Relaxed point defects in BaCaGa4O8 (Imm2)

Each is one defect in a periodic cell, named by the atoms that it adds and removes. Nearby atoms may have rearranged, and its site needn't be the most stable one. Unless it was free, the lattice is the bulk crystal's, which may come from another functional.

O in place of one Ga atom (Ba4Ca4Ga15O33, charge -2, atomic moments summing to 0.9 μB), loosely relaxed in r2SCAN:
56
Lattice="8.2367 0 -5.1586 -8.2367 0 -5.1586 0 9.1856 -5.1586" pbc="T T T"
Ga -2.4 7.613 -13.084
O 1.613 6.158 -12.424
O -1.602 6.13 -12.333
Ca -4.09 9.136 -10.713
Ga 1.762 6.057 -10.57
Ga -1.677 3.041 -10.517
Ga -1.628 6.084 -10.486
Ba 0.067 0.062 -10.26
Ga 1.805 3.061 -10.294
O 2.844 4.617 -10.259
O -2.564 4.569 -9.993
O -0.008 2.907 -9.814
O 0.077 5.942 -9.82
O -2.358 7.615 -9.754
O 2.388 7.609 -9.8
O -5.727 7.687 -9.805
O 5.721 7.658 -9.766
O 1.908 3.253 -8.059
Ga -2.473 1.519 -7.955
Ga 2.474 1.547 -8.016
Ga -5.843 7.674 -7.972
Ca 0.032 4.477 -7.915
Ga -2.403 7.61 -7.904
Ga 2.368 7.64 -7.948
Ba -4.252 4.532 -7.711
O 1.574 0.047 -7.411
Ba 4.034 4.552 -7.374
O -1.644 0.001 -7.317
O 4.103 7.528 -7.285
O -4.135 7.598 -7.27
O -1.543 9.141 -7.349
O 1.566 9.147 -7.294
O 4.142 1.543 -7.229
O -4.157 1.621 -7.241
O 6.591 3.03 -7.211
O -1.772 3.059 -7.182
O 1.619 6.132 -7.193
O -6.635 3.04 -7.093
O -1.733 6.057 -7.147
Ca 4.041 0.021 -5.444
Ga -1.893 3.032 -5.355
O 0.419 4.055 -5.4
Ga -1.678 6.163 -5.305
Ga 1.68 6.157 -5.338
Ba 0.174 0.093 -5.113
O -0.041 2.826 -4.835
O 2.671 4.726 -4.818
O -5.719 1.372 -4.734
O 2.414 1.292 -4.555
O -2.447 1.472 -4.589
O 5.781 1.515 -4.637
O 0.005 6.53 -4.625
O -2.304 4.601 -4.539
Ca -0.001 4.557 -3.033
Ga 2.326 1.556 -2.784
Ga -2.391 1.49 -2.735

O in place of one Ga atom (Ba4Ca4Ga15O33, charge -4, atomic moments summing to 0.8 μB), loosely relaxed in r2SCAN:
56
Lattice="8.2367 0 -5.1586 -8.2367 0 -5.1586 0 9.1856 -5.1586" pbc="T T T"
O -1.515 9.137 -12.597
O 1.705 9.165 -12.533
O 1.629 6.14 -12.367
O -1.626 6.089 -12.344
Ca -4.116 9.165 -10.717
Ga -1.794 3.088 -10.477
Ga -1.701 6.115 -10.496
Ga 1.698 6.105 -10.531
Ba -0.01 0.1 -10.349
Ga 1.756 3.03 -10.236
O 2.716 4.631 -10.151
O -0.067 3.021 -9.856
O -2.63 4.632 -9.883
O -5.669 7.488 -9.861
O 5.702 7.568 -9.862
O 0.013 6.076 -9.798
O 2.427 7.607 -9.761
O -2.377 7.687 -9.797
Ga 2.581 1.485 -8.005
O 1.907 3.165 -8.011
Ga -5.821 7.59 -8.04
Ga 5.918 7.582 -8.035
Ga -2.411 1.487 -7.914
Ca 0.047 4.508 -7.92
Ga 2.449 7.624 -7.903
Ga -2.388 7.674 -7.936
Ba 4.129 4.55 -7.727
O 4.297 1.479 -7.378
Ba -4.065 4.516 -7.357
O -4.136 1.578 -7.32
O -4.115 7.517 -7.299
O 4.196 7.567 -7.319
O 1.625 9.149 -7.329
O -1.621 2.977 -7.188
O 1.75 6.079 -7.173
O -1.65 6.151 -7.214
O 6.43 3.186 -7.133
O -6.543 2.989 -7.02
O -0.045 4.549 -5.578
Ca 4.092 0.019 -5.537
Ga -1.484 3.111 -5.304
Ga -1.502 6.045 -5.342
Ga 1.445 6.009 -5.336
Ba 0.169 0.072 -5.138
O -2.709 1.645 -4.805
O -2.563 4.596 -4.79
O -5.826 1.309 -4.725
O 2.462 1.346 -4.644
O 5.788 1.508 -4.615
O -0.014 6.817 -4.477
O 2.324 4.702 -4.318
O -0.408 2.311 -3.979
Ga -2.141 1.64 -3.013
Ca 0.169 4.37 -3.012
Ga 2.348 1.568 -2.863
O -1.505 0.026 -2.295

Ba in place of one O atom (Ba5Ca4Ga16O31, charge +2), loosely relaxed in r2SCAN:
56
Lattice="8.2367 0 -5.1586 -8.2367 0 -5.1586 0 9.1856 -5.1586" pbc="T T T"
Ga -2.401 7.624 -13.077
Ga 2.442 7.905 -13.09
O 1.601 6.343 -12.458
O -1.603 6.129 -12.382
Ca -4.041 9.098 -10.702
Ga 1.72 6.145 -10.63
Ca 4.195 9.097 -10.579
Ga -1.661 3.058 -10.483
Ga 1.749 3.072 -10.502
Ga -1.707 6.082 -10.545
O 2.654 4.63 -10.127
O -2.598 4.562 -10.012
O 0.019 6.217 -9.855
O -5.72 7.65 -9.804
O -2.457 7.589 -9.789
O 2.454 7.648 -9.846
O 5.88 7.665 -9.763
Ba -0.045 9.017 -9.839
O -2.267 1.464 -9.691
O 0.042 3.175 -9.722
Ga 2.869 1.261 -7.965
Ca -0.01 4.847 -8.044
Ga -2.464 7.594 -7.955
Ga 2.451 7.561 -8.013
Ga -2.82 1.57 -7.937
Ba 0.044 1.446 -7.842
Ba 4.207 4.554 -7.681
Ba -4.231 4.692 -7.673
O -1.456 9.091 -7.525
O 1.515 9.093 -7.545
O 2.042 2.888 -7.262
O 4.115 7.492 -7.295
O 6.772 3.033 -7.161
O -6.747 3.051 -7.189
O -1.907 3.073 -7.238
O -1.719 6.092 -7.177
O 1.734 6.063 -7.196
O -4.108 7.536 -7.194
O -1.968 0.065 -7.146
O 4.4 1.593 -7.066
O -4.372 1.688 -7.093
Ba 0.084 8.883 -5.493
Ga 1.867 2.948 -5.418
Ga -1.767 2.987 -5.382
Ga -1.703 6.095 -5.331
Ga 1.82 6.095 -5.331
O 0.047 2.655 -5.128
O 0.055 6.21 -4.806
O 2.444 4.509 -4.678
O -5.873 1.476 -4.605
O -2.514 1.525 -4.557
O 2.568 1.471 -4.586
O -2.297 4.54 -4.583
Ca 0.01 4.642 -3.023
Ga 2.245 1.556 -2.774
Ga -2.219 1.546 -2.742

Ba in place of one O atom (Ba5Ca4Ga16O31, charge +4), loosely relaxed in r2SCAN:
56
Lattice="8.2367 0 -5.1586 -8.2367 0 -5.1586 0 9.1856 -5.1586" pbc="T T T"
Ga -2.334 7.76 -13.055
Ga 2.335 7.76 -13.056
O -1.639 6.169 -12.413
O 1.639 6.169 -12.414
Ga -1.707 5.962 -10.58
Ga 1.707 5.962 -10.58
Ca -4.047 9.043 -10.599
Ca 4.047 9.044 -10.598
O -2.735 4.498 -10.066
O 2.739 4.499 -10.069
Ba -0.002 2.949 -9.898
O 0.001 5.556 -9.886
O -2.331 7.539 -9.847
O 2.33 7.54 -9.847
O -5.853 7.694 -9.752
O 5.855 7.696 -9.752
Ga -2.416 7.76 -8.019
Ga 2.417 7.76 -8.019
Ga -2.52 1.657 -7.826
Ga 2.519 1.656 -7.826
Ba -4.088 4.898 -7.842
Ba 4.092 4.897 -7.839
Ca 0 5.007 -7.513
O -4.13 7.789 -7.377
O 4.131 7.788 -7.377
O -1.594 3.165 -7.271
O 1.59 3.162 -7.273
O -1.702 0.147 -7.214
O 1.701 0.146 -7.216
O -1.775 6.276 -7.163
O 1.775 6.275 -7.164
O -4.255 1.959 -7.061
O 4.254 1.959 -7.06
O -6.652 3.038 -6.993
O 6.649 3.039 -6.993
Ga -5.266 2.868 -5.683
Ga 5.264 2.87 -5.682
Ga -1.675 3.07 -5.404
Ga 1.673 3.069 -5.406
Ba 0.002 8.786 -5.446
Ga -1.821 6.116 -5.313
Ga 1.824 6.114 -5.314
Ba 0 0.012 -5.107
O 0.002 5.904 -4.968
O 2.6 4.548 -4.831
O -2.597 4.551 -4.829
O -2.605 1.639 -4.659
O 2.599 1.636 -4.66
O -0.001 2.856 -4.635
O -5.731 1.528 -4.522
O 5.728 1.529 -4.521
Ga -2.282 1.668 -2.861
Ga 2.28 1.668 -2.861
Ca -0.001 4.605 -2.935
O -1.535 0.087 -2.359
O 1.537 0.086 -2.356

Ba in place of one O atom (Ba5Ca4Ga16O31, charge +3, atomic moments summing to 0.7 μB), loosely relaxed in r2SCAN:
56
Lattice="8.2367 0 -5.1586 -8.2367 0 -5.1586 0 9.1856 -5.1586" pbc="T T T"
Ga 2.38 7.727 -13.063
Ga -2.328 7.771 -13.033
O -1.578 6.222 -12.363
O 1.648 6.158 -12.425
Ga 1.76 5.973 -10.597
Ca -4 9.08 -10.626
Ca 4.097 9.071 -10.61
Ga -1.651 6.028 -10.525
O 2.882 4.526 -10.226
Ba -0.24 2.984 -10.038
O -2.509 4.544 -9.883
O 0.086 5.597 -9.864
O 2.389 7.534 -9.837
O -2.28 7.616 -9.813
O -5.711 7.675 -9.76
O 5.878 7.736 -9.727
Ba 4.16 4.864 -7.95
Ga 2.438 7.701 -8.002
Ga -2.379 7.794 -7.976
Ga 2.449 1.581 -7.902
Ga -2.598 1.695 -7.859
Ba -4.021 4.901 -7.772
Ca 0.03 4.945 -7.559
O 1.537 0.075 -7.373
O 1.652 3.147 -7.292
O -1.647 3.169 -7.257
O -4.101 7.686 -7.314
O 4.146 7.721 -7.341
O -1.803 0.197 -7.181
O 4.165 1.585 -7.187
O 1.84 6.178 -7.158
O -1.698 6.293 -7.161
O -4.349 1.967 -7.098
O -6.818 2.956 -7.013
O 6.399 3.132 -7.008
Ga -5.409 2.848 -5.738
Ga 4.962 3.02 -5.618
Ga -1.648 3.059 -5.398
Ga 1.774 3.057 -5.432
Ga 1.889 6.117 -5.306
Ga -1.734 6.192 -5.317
Ba 0.113 8.852 -5.309
Ba 0 0.028 -5.14
O 0.071 6.117 -4.905
O 2.484 1.51 -4.672
O 0.054 2.89 -4.714
O -2.391 4.606 -4.749
O -5.863 1.501 -4.6
O -2.565 1.642 -4.642
O 2.47 4.547 -4.613
O 5.641 1.606 -4.541
Ca 0.01 4.634 -3.025
Ga 2.188 1.613 -2.878
Ga -2.351 1.642 -2.807
O 1.549 0.008 -2.309
O -1.476 0.11 -2.3

Ca in place of one O atom (Ba4Ca5Ga16O31, charge +2), loosely relaxed in r2SCAN:
56
Lattice="8.2367 0 -5.1586 -8.2367 0 -5.1586 0 9.1856 -5.1586" pbc="T T T"
Ca 0.001 7.386 -12.694
O -1.621 8.988 -12.455
O 1.617 8.992 -12.462
O -1.872 6.036 -12.385
O 1.879 6.04 -12.385
Ga -1.278 2.956 -10.507
Ga 1.287 2.96 -10.506
Ga -1.763 6.117 -10.512
Ga 1.767 6.119 -10.512
O 0.001 6.72 -10.424
O -1.942 4.506 -9.667
O 1.944 4.51 -9.664
O -2.628 7.502 -9.674
O 2.623 7.511 -9.675
O -5.807 7.631 -9.714
O 5.807 7.632 -9.713
Ca -0.002 4.569 -8.026
Ga -2.276 1.422 -7.945
Ga 2.282 1.425 -7.945
Ga -5.51 7.59 -7.907
Ga -2.313 7.577 -7.866
Ga 2.313 7.576 -7.866
Ga 5.51 7.585 -7.906
Ba -3.975 4.451 -7.723
Ba 3.978 4.451 -7.708
O -4.02 1.438 -7.327
O 4.022 1.457 -7.313
O -1.581 2.951 -7.195
O 1.574 2.951 -7.199
O -6.446 3.055 -7.167
O 6.453 3.05 -7.169
O -1.497 6.125 -7.083
O 1.479 6.136 -7.082
O -3.95 7.508 -7.047
O 3.95 7.476 -7.046
Ca -4.14 0.007 -5.427
Ca 4.14 0.017 -5.419
Ga -1.739 3.014 -5.36
Ga 1.73 3.014 -5.365
Ba 0.002 9.025 -5.374
Ga -1.718 6.067 -5.247
Ga 1.713 6.069 -5.249
O -2.658 4.537 -4.859
O 2.652 4.537 -4.864
Ba 0.001 0.155 -4.694
O -0.003 3.007 -4.681
O -6.042 1.472 -4.633
O -2.48 1.508 -4.604
O 2.471 1.511 -4.605
O 6.051 1.469 -4.632
O -0.002 6.145 -4.432
Ca -0.001 4.291 -2.853
Ga 2.482 1.519 -2.75
Ga -2.482 1.516 -2.749
O -1.518 0.003 -2.311
O 1.528 0.004 -2.303

Ca in place of one O atom (Ba4Ca5Ga16O31, charge -2), loosely relaxed in r2SCAN:
56
Lattice="8.2367 0 -5.1586 -8.2367 0 -5.1586 0 9.1856 -5.1586" pbc="T T T"
Ca -0.046 7.516 -13.38
O -1.779 6.227 -12.533
O 1.769 6.375 -12.504
O -1.575 9.077 -12.428
Ga -1.8 6.233 -10.667
Ga 1.797 6.263 -10.645
Ga -1.744 3.141 -10.485
Ca 4.175 9.178 -10.534
Ga 1.804 3.125 -10.439
O -0.002 6.091 -10.191
O -2.588 4.682 -10.014
O 2.59 4.715 -10.012
O 0.019 3.08 -9.922
O -2.288 7.741 -9.758
O -6.529 7.797 -9.767
O 2.283 7.79 -9.773
O 6.491 7.809 -9.776
Ca 0.029 4.681 -8.172
Ga -5.303 7.846 -8.112
Ga 5.319 7.77 -8.062
Ga -2.293 1.482 -7.874
Ga -2.626 7.608 -7.905
Ga 2.671 7.639 -7.91
Ga 2.253 1.257 -7.81
Ba -4.062 4.622 -7.635
Ba 4.037 4.554 -7.645
O -1.563 6.135 -7.347
O 1.599 6.164 -7.339
O -4.008 1.669 -7.165
O 1.641 3.038 -7.247
O 6.569 3.02 -7.185
O -6.497 3.056 -7.159
O -1.584 3.069 -7.217
O 4.039 1.691 -7.149
O -3.844 7.168 -6.511
O 3.906 7.206 -6.516
Ga -1.737 6.174 -5.48
Ga 1.682 6.162 -5.469
Ca -4.116 0.027 -5.382
Ga -1.678 3.102 -5.365
Ga 1.714 3.074 -5.409
O -2.609 4.616 -4.901
O 2.563 4.625 -4.861
O -0.026 5.678 -4.791
Ba -0.033 0.007 -4.674
O -5.751 1.594 -4.555
O -2.503 1.614 -4.616
O 2.558 1.621 -4.615
O 5.832 1.595 -4.568
O 0.019 2.797 -4.637
Ca 0.027 4.353 -2.911
Ga -2.568 1.563 -2.78
Ga 2.572 1.582 -2.787
O -1.692 0.013 -2.312
O 1.721 0.032 -2.303
Ba 0.033 0.401 -0.402

Ca in place of one O atom (Ba4Ca5Ga16O31, charge +3, atomic moments summing to 0.6 μB), loosely relaxed in r2SCAN:
56
Lattice="8.2367 0 -5.1586 -8.2367 0 -5.1586 0 9.1856 -5.1586" pbc="T T T"
Ca 0 7.409 -12.707
O -1.862 6.027 -12.393
O 1.864 6.03 -12.393
O -1.638 8.976 -12.429
O 1.635 8.979 -12.434
Ca -4.125 9.154 -10.59
Ca 4.126 9.159 -10.586
Ga -1.516 2.961 -10.525
Ga 1.522 2.962 -10.524
Ga -1.749 6.153 -10.53
Ga 1.75 6.154 -10.53
O 0 6.752 -10.419
O -2.164 1.441 -9.753
O 2.171 1.441 -9.752
O -1.876 4.528 -9.661
O 1.878 4.53 -9.659
O -2.649 7.483 -9.666
O 2.643 7.491 -9.667
O -5.815 7.639 -9.716
O 5.814 7.639 -9.716
Ca -0.001 4.584 -7.997
Ga -2.28 1.412 -7.891
Ga 2.284 1.415 -7.891
Ga -5.507 7.581 -7.915
Ga -2.313 7.573 -7.862
Ga 2.313 7.573 -7.862
Ga 5.506 7.578 -7.915
Ba -3.954 4.493 -7.721
Ba 3.956 4.491 -7.715
O -4.033 1.444 -7.309
O 4.035 1.458 -7.3
O -6.468 3.034 -7.178
O -1.589 2.962 -7.199
O 1.585 2.963 -7.2
O 6.474 3.03 -7.179
O -1.501 6.122 -7.08
O 1.489 6.129 -7.079
O -3.953 7.474 -7.048
O 3.952 7.458 -7.048
Ga -1.737 3.029 -5.361
Ga 1.732 3.03 -5.362
Ba 0.001 9 -5.404
Ga -1.722 6.067 -5.244
Ga 1.72 6.068 -5.245
O -2.67 4.541 -4.854
O 2.667 4.541 -4.856
Ba 0.001 0.165 -4.705
O -0.002 3.023 -4.681
O -2.487 1.515 -4.627
O 2.483 1.517 -4.628
O -0.001 6.154 -4.438
Ca 0.001 4.325 -2.871
Ga -2.494 1.495 -2.784
Ga 2.495 1.498 -2.785
O -1.525 0.003 -2.318
O 1.53 0.005 -2.315

Ca in place of one Ga atom (Ba4Ca5Ga15O32, charge -1), loosely relaxed in r2SCAN:
56
Lattice="8.2367 0 -5.1586 -8.2367 0 -5.1586 0 9.1856 -5.1586" pbc="T T T"
Ga -2.39 7.644 -13.084
Ga 2.358 7.686 -13.11
O -1.7 6.093 -12.354
O 1.598 6.157 -12.411
Ca 4.132 9.119 -10.654
Ca -4.124 9.171 -10.67
Ga 1.726 3.043 -10.567
Ga 1.692 6.116 -10.572
Ga -1.743 3.051 -10.516
Ga -1.715 6.127 -10.505
Ba -0.009 0.016 -10.231
O 2.615 4.59 -10.127
O 0.001 2.966 -9.93
O -2.432 4.59 -9.81
O 0.008 6.198 -9.845
O 2.47 7.584 -9.798
O 5.837 7.649 -9.777
O -2.442 7.67 -9.793
O -5.868 7.808 -9.791
Ca -0.053 4.57 -8.116
Ga 2.373 1.571 -8.046
Ga 2.374 7.637 -7.957
Ga -2.42 1.54 -7.918
Ga -2.424 7.656 -7.945
Ba 4.061 4.643 -7.786
O 1.72 3.198 -7.592
Ba -4.123 4.611 -7.593
O 1.547 0.056 -7.37
O -1.579 0 -7.341
O -6.571 3.033 -7.269
O -4.152 7.563 -7.295
O 4.11 7.6 -7.3
O 1.538 9.124 -7.278
O -4.108 1.622 -7.193
O 4.047 1.599 -7.225
O -1.674 3.058 -7.185
O 6.466 3.103 -7.202
O -1.677 6.141 -7.21
O 1.662 6.112 -7.209
Ca 1.961 3.039 -5.411
Ga -1.672 6.119 -5.365
Ga -1.739 3.03 -5.325
Ga 1.791 6.195 -5.348
Ba 0.03 0.053 -5.037
O -2.553 4.608 -4.797
O -5.792 1.483 -4.734
O 2.846 4.889 -4.711
O 0.041 6.141 -4.705
O -2.549 1.519 -4.601
O 5.78 1.516 -4.612
O -0.076 2.898 -4.626
O 2.528 1.158 -4.499
Ca -0.019 4.534 -2.958
Ga -2.477 1.551 -2.759
Ga 2.418 1.451 -2.727
O -1.628 0.019 -2.182

Ga in place of one O atom (Ba4Ca4Ga17O31, charge +1), loosely relaxed in r2SCAN:
56
Lattice="8.2367 0 -5.1586 -8.2367 0 -5.1586 0 9.1856 -5.1586" pbc="T T T"
O -1.667 6.108 -12.429
O 1.728 6.066 -12.376
O 1.933 9.125 -12.173
Ca 4.032 9.144 -10.725
Ga -1.729 6.172 -10.585
Ga -1.744 3.073 -10.508
Ga 1.745 6.133 -10.533
Ga 1.723 3.033 -10.408
Ba 0.059 9.151 -10.094
O -2.523 4.638 -9.946
O -0.002 6.331 -9.921
O 2.44 4.601 -9.778
O -5.814 7.663 -9.76
O -2.454 7.681 -9.816
O 5.793 7.671 -9.797
O -0.038 3.103 -9.709
O 2.512 7.607 -9.749
O 2.423 1.533 -9.598
Ca -0.003 4.924 -8.156
Ga -2.679 1.489 -7.968
Ga -0.088 1.841 -7.987
Ga -2.387 7.647 -7.976
Ga 5.831 7.66 -7.953
Ga -5.782 7.632 -7.915
Ga 2.456 7.637 -7.919
Ga 2.409 1.628 -7.696
Ba -4.123 4.624 -7.691
Ba 4.21 4.617 -7.701
O -1.529 9.183 -7.444
O 1.566 9.164 -7.395
O -1.725 0.056 -7.287
O -1.626 2.974 -7.29
O -4.058 7.455 -7.274
O 4.208 1.691 -7.231
O 6.653 3.078 -7.189
O -1.622 6.148 -7.206
O 1.715 6.106 -7.174
O 4.142 7.62 -7.212
O -4.238 1.731 -7.114
O -6.665 3.057 -7.082
Ga 1.833 2.983 -5.561
Ca -4.114 0.023 -5.419
Ga -1.678 3.045 -5.393
Ga -1.727 6.127 -5.356
Ga 1.744 6.087 -5.319
Ba 0.007 9.011 -5.303
O 0.076 3.03 -4.852
O -2.571 4.565 -4.882
O 2.547 4.535 -4.782
O 0.001 6.206 -4.7
O -2.392 1.537 -4.63
O 2.482 1.531 -4.551
O 5.759 1.529 -4.631
Ca 0.069 4.566 -2.967
Ga -2.35 1.566 -2.784
Ga 2.317 1.587 -2.739

Ga in place of one O atom (Ba4Ca4Ga17O31, charge +3), loosely relaxed in r2SCAN:
56
Lattice="8.2367 0 -5.1586 -8.2367 0 -5.1586 0 9.1856 -5.1586" pbc="T T T"
Ga 2.184 7.606 -13.199
Ga -2.206 7.766 -13.137
O 1.867 6.028 -12.362
O -1.69 6.157 -12.402
Ga -1.675 6.186 -10.564
Ca -4.094 9.154 -10.647
Ga 1.774 6.101 -10.499
Ga 1.753 2.92 -10.334
Ga -1.591 2.984 -10.345
O 0.043 6.42 -9.931
O -5.853 7.494 -9.857
O 2.615 7.597 -9.855
O -2.523 7.64 -9.825
O 5.913 7.712 -9.817
Ba -0.011 9.146 -9.827
O -2.115 4.614 -9.697
O 2.221 4.534 -9.641
O 0.071 2.555 -9.431
Ca -0.154 4.972 -8.159
Ga 2.928 1.017 -7.999
Ga 2.549 7.7 -8.006
Ga -2.604 7.8 -7.994
Ga -2.564 1.521 -7.882
Ba -4.161 4.479 -7.894
Ba 4.143 4.617 -7.699
O -4.373 8.432 -7.661
O 1.351 0.075 -7.559
Ga 0.224 1.824 -7.567
O 4.281 8.047 -7.471
O -1.318 0.205 -7.439
O 1.575 9.163 -7.443
O 1.757 6.177 -7.321
O -1.455 2.9 -7.151
O -2.038 6.225 -7.233
O -4.174 1.814 -7.133
O 4.148 1.955 -7.078
O -6.664 3.027 -7.005
O 6.707 3.099 -7.015
Ga 1.568 2.834 -5.528
Ga 1.686 5.975 -5.486
Ga -1.818 6.097 -5.384
Ca 4.156 0.06 -5.328
Ga -1.743 3.025 -5.271
Ba 0.038 9.01 -5.293
O 2.544 4.381 -5.148
O -2.677 4.554 -4.887
O -0.047 5.988 -4.86
O -5.649 1.396 -4.582
O 2.417 1.485 -4.559
O -0.042 2.928 -4.554
O -2.51 1.538 -4.493
O 5.68 1.576 -4.545
Ca 0.029 4.549 -2.898
Ga 2.356 1.591 -2.717
Ga -2.363 1.662 -2.649
O -1.619 0.036 -2.213

Ga in place of one O atom (Ba4Ca4Ga17O31, charge -1), loosely relaxed in r2SCAN:
56
Lattice="8.2367 0 -5.1586 -8.2367 0 -5.1586 0 9.1856 -5.1586" pbc="T T T"
Ga 2.111 7.596 -13.168
O -1.292 9.183 -12.999
O 1.731 5.865 -12.411
O -1.566 6.112 -12.383
Ca 4.137 9.184 -10.709
Ga -1.707 3.142 -10.581
Ga 1.768 3.161 -10.568
Ga 1.718 6.254 -10.597
Ga -1.647 6.238 -10.534
Ba -8.18 9.184 -10.302
O -2.492 4.687 -9.973
O 2.549 4.702 -9.956
O 0.022 3.096 -9.949
O -5.72 7.542 -9.871
O 5.775 7.561 -9.864
O 0.041 6.303 -9.799
O -2.443 7.715 -9.746
O 2.542 7.688 -9.736
Ba -0.014 9.183 -9.19
Ca 0.035 4.66 -8.133
Ga -2.258 1.576 -8.035
Ga 2.11 1.589 -8.01
Ga 5.976 7.607 -8.035
Ga -2.629 7.623 -7.909
Ga 2.614 7.632 -7.905
Ba -4.141 4.622 -7.732
Ba 4.096 4.563 -7.734
O 3.898 1.624 -7.292
O -6.487 3.029 -7.255
O 6.493 3.054 -7.268
O 1.736 3.32 -7.253
O -1.741 6.129 -7.268
O 1.746 6.156 -7.252
O -4.338 7.552 -7.291
O -3.917 1.549 -7.242
O -1.562 3.07 -7.225
O 4.319 7.633 -7.239
Ga 0.603 0.001 -6.962
Ca -4.15 0 -5.442
Ga -1.644 2.944 -5.376
Ga 1.721 2.932 -5.44
Ga -1.711 6.04 -5.423
Ga 1.765 6.025 -5.406
O -2.494 4.493 -4.816
O 2.549 4.486 -4.797
O 0.017 6.091 -4.788
O -5.715 1.647 -4.714
O 5.781 1.62 -4.706
O -2.439 1.466 -4.589
O 2.545 1.496 -4.582
O 0.044 2.885 -4.642
Ca 0.034 4.524 -2.974
Ga -2.631 1.561 -2.754
Ga 2.615 1.553 -2.752
O 1.825 0.001 -2.088
O -1.893 0 -2.046

Ga in place of one O atom (Ba4Ca4Ga17O31, charge -3), loosely relaxed in r2SCAN:
56
Lattice="8.2367 0 -5.1586 -8.2367 0 -5.1586 0 9.1856 -5.1586" pbc="T T T"
Ga -2.358 7.693 -13.102
Ga 2.368 7.69 -13.101
O -1.551 6.192 -12.385
O 1.563 6.188 -12.385
Ga -1.811 3.039 -10.532
Ga 1.813 3.023 -10.537
Ga -1.696 6.088 -10.54
Ga 1.703 6.081 -10.539
O -2.78 4.672 -10.169
O 2.78 4.658 -10.169
O 0.004 6.177 -9.775
O -2.409 7.646 -9.815
O 2.422 7.64 -9.818
O -5.79 7.686 -9.791
O 5.804 7.693 -9.792
Ga 0 2.256 -9.352
Ga -2.202 1.649 -8.128
Ga 2.215 1.647 -8.127
Ga -2.464 7.636 -7.981
Ga 2.474 7.633 -7.984
Ca 0.002 4.703 -7.867
Ba -4.128 4.582 -7.623
Ba 4.135 4.579 -7.621
O -3.991 1.608 -7.341
O 4.001 1.611 -7.339
O -6.425 3.129 -7.301
O 6.433 3.135 -7.297
O -4.149 7.494 -7.285
O 4.159 7.49 -7.287
O -1.718 0.048 -7.213
O 1.722 0.047 -7.221
O -1.681 6.18 -7.153
O 1.687 6.18 -7.153
O -1.821 3.253 -7.1
O 1.822 3.251 -7.106
Ca -3.931 0.073 -5.619
Ca 3.947 0.073 -5.615
Ba 0.011 8.82 -5.512
Ga -1.743 3.066 -5.297
Ga 1.749 3.063 -5.302
Ga -1.751 6.11 -5.3
Ga 1.761 6.106 -5.3
Ba 0.005 0.017 -5.107
O -5.261 1.657 -4.707
O 5.262 1.673 -4.707
O 0.004 2.992 -4.683
O 0.005 6.079 -4.704
O -2.321 1.466 -4.622
O 2.328 1.462 -4.628
O -2.513 4.606 -4.627
O 2.521 4.601 -4.631
Ca 0.005 4.53 -2.888
Ga -2.52 1.57 -2.787
Ga 2.534 1.567 -2.795
O -1.663 0.008 -2.288
O 1.671 0.006 -2.298

Ga in place of one O atom (Ba4Ca4Ga17O31, charge +2, atomic moments summing to 0.7 μB), loosely relaxed in r2SCAN:
56
Lattice="8.2367 0 -5.1586 -8.2367 0 -5.1586 0 9.1856 -5.1586" pbc="T T T"
Ga -2.426 7.621 -13.057
O 1.4 9.166 -12.675
O 1.856 6.013 -12.406
O -1.673 6.068 -12.396
O -1.805 9.138 -12.233
Ca -4.024 9.114 -10.738
Ga -1.674 6.167 -10.57
Ga 1.821 6.108 -10.538
Ga 1.865 3.011 -10.405
Ga -1.549 3.066 -10.36
Ba -0.002 9.148 -10.064
O 0.075 6.32 -9.957
O 2.655 4.587 -9.942
O -5.858 7.556 -9.9
O 2.562 7.659 -9.866
O -2.449 7.633 -9.785
O -2.318 1.532 -9.699
O -2.247 4.634 -9.71
O 5.808 7.726 -9.736
O 0.174 3.034 -9.512
Ca -0.335 5.046 -8.105
Ga -6.015 7.578 -8.074
Ga 2.914 0.975 -8.019
Ga 2.418 7.622 -8.015
Ga -2.574 7.805 -7.971
Ga -2.423 1.483 -7.861
Ba -4.19 4.433 -7.8
Ga 0.33 2.133 -7.673
Ba 4.135 4.612 -7.65
O -4.337 8.406 -7.678
O 1.541 9.147 -7.47
O -4.154 1.665 -7.287
O 1.576 6.104 -7.347
O 4.082 7.474 -7.264
O 4.155 1.906 -7.086
O -6.626 3.006 -7.076
O -1.546 3.021 -7.135
O -2.12 6.227 -7.146
O 6.721 3.096 -7.032
Ga 1.637 2.942 -5.553
Ga 1.672 6.029 -5.496
Ca 4.188 0.121 -5.36
Ga -1.834 6.142 -5.306
Ga -1.716 3.037 -5.241
Ba 0.043 9.064 -5.218
O 2.548 4.485 -5.015
O -0.051 6.1 -4.828
O -2.553 4.57 -4.718
O -5.661 1.425 -4.601
O 2.443 1.524 -4.636
O 0.005 2.913 -4.598
O -2.493 1.547 -4.481
Ca 0.031 4.557 -2.936
Ga 2.339 1.549 -2.791
Ga -2.345 1.645 -2.639
O -1.621 0.032 -2.139
